Relaxed point defects in Sb2O5 (P42/mnm)

Each is one defect in a periodic cell, named by the atoms that it adds and removes. Nearby atoms may have rearranged, and its site needn't be the most stable one. Unless it was free, the lattice is the bulk crystal's, which may come from another functional.

Sb in place of one O atom (O79Sb33, charge +6, atomic moments summing to 0.9 μB), loosely relaxed in r2SCAN:
112
Lattice="0 0 -12.2662 0 11.0987 -6.1331 11.0987 0 -6.1331" pbc="T T T"
O 11.012 9.024 -21.571
O 8.859 11.037 -21.516
O 6.755 9.988 -19.952
O 10.014 6.805 -19.933
O 9.847 4.527 -18.404
Sb 8.676 6.205 -18.403
O 7.959 7.982 -18.401
Sb 6.176 8.733 -18.4
O 4.445 9.851 -18.402
O 8.902 10.981 -18.401
O 2.183 11.095 -18.401
Sb 7.861 0.71 -16.857
O 8.619 2.463 -16.941
Sb 10.367 3.222 -16.864
O 3.298 5.662 -16.851
O 10.013 6.805 -16.873
O 5.461 7.747 -16.865
Sb 0.621 7.931 -16.923
O 6.755 9.989 -16.851
Sb 3.158 10.404 -16.876
O 5.561 3.358 -16.835
O 7.755 5.518 -16.85
O 2.406 8.633 -16.817
Sb 2.299 4.959 -15.356
Sb 6.157 8.735 -15.363
O 6.616 1.22 -15.327
Sb 4.898 2.377 -15.306
O 9.866 4.477 -15.332
Sb 8.699 6.165 -15.297
O 1.188 6.695 -15.319
O 4.402 9.785 -15.28
O 2.148 11.048 -15.319
O 8.861 11.038 -15.286
O 7.886 7.929 -15.19
O 11.013 9.023 -15.233
O 3.16 3.269 -15.095
Sb 0.489 8.017 -13.968
O 4.337 0.992 -13.858
Sb 7.95 0.605 -13.807
O 8.695 2.381 -13.815
Sb 10.46 3.151 -13.804
O 1.034 4.42 -13.787
O 7.763 5.478 -13.759
O 10.037 6.755 -13.829
O 6.705 10.021 -13.836
Sb 3.196 10.529 -13.81
O 5.578 3.275 -13.733
O 3.138 5.71 -13.561
O 5.473 7.775 -13.612
O 2.425 8.514 -13.64
O 6.67 1.114 -12.268
Sb 4.981 2.167 -12.267
O 0.117 2.377 -12.272
O 3.093 2.72 -12.265
Sb 2.316 4.386 -12.273
O 9.918 4.435 -12.271
Sb 8.811 6.124 -12.27
Sb 3.765 7.462 -12.268
O 8.203 7.98 -12.27
O 0.01 8.769 -12.269
Sb 6.557 8.841 -12.268
O 11.017 8.934 -12.269
O 4.361 9.706 -12.268
O 8.708 10.975 -12.268
O 2.156 11.068 -12.267
O 3.137 5.712 -10.984
O 5.474 7.775 -10.924
O 2.427 8.514 -10.896
O 5.581 3.274 -10.803
O 1.036 4.418 -10.757
O 7.763 5.478 -10.781
Sb 7.95 0.604 -10.729
O 4.338 0.991 -10.678
O 8.695 2.381 -10.725
Sb 10.459 3.151 -10.739
O 10.037 6.756 -10.71
O 6.704 10.022 -10.701
Sb 3.196 10.529 -10.724
Sb 0.489 8.017 -10.571
O 3.162 3.269 -9.441
O 7.887 7.93 -9.347
O 4.402 9.785 -9.256
O 6.616 1.219 -9.208
O 0.058 2.254 -9.249
Sb 4.899 2.376 -9.231
O 9.864 4.477 -9.21
Sb 2.3 4.958 -9.188
Sb 8.7 6.166 -9.242
O 1.188 6.694 -9.221
Sb 6.157 8.735 -9.175
O 2.148 11.047 -9.216
Sb 7.861 0.71 -7.68
O 4.268 1.126 -7.667
Sb 10.366 3.223 -7.679
O 5.562 3.357 -7.701
O 1.08 4.345 -7.687
O 7.754 5.519 -7.689
O 3.297 5.662 -7.693
O 5.462 7.748 -7.67
O 2.406 8.632 -7.72
Sb 3.158 10.404 -7.659
O 8.618 2.463 -7.599
Sb 0.621 7.931 -7.615
O 6.551 1.222 -6.134
O 0.099 2.214 -6.138
Sb 4.893 2.431 -6.135
O 3.118 3.169 -6.137
Sb 2.344 4.928 -6.138
O 1.184 6.638 -6.137
O 4.268 1.126 -4.602
O 1.079 4.345 -4.59
O 0.058 2.255 -3.027
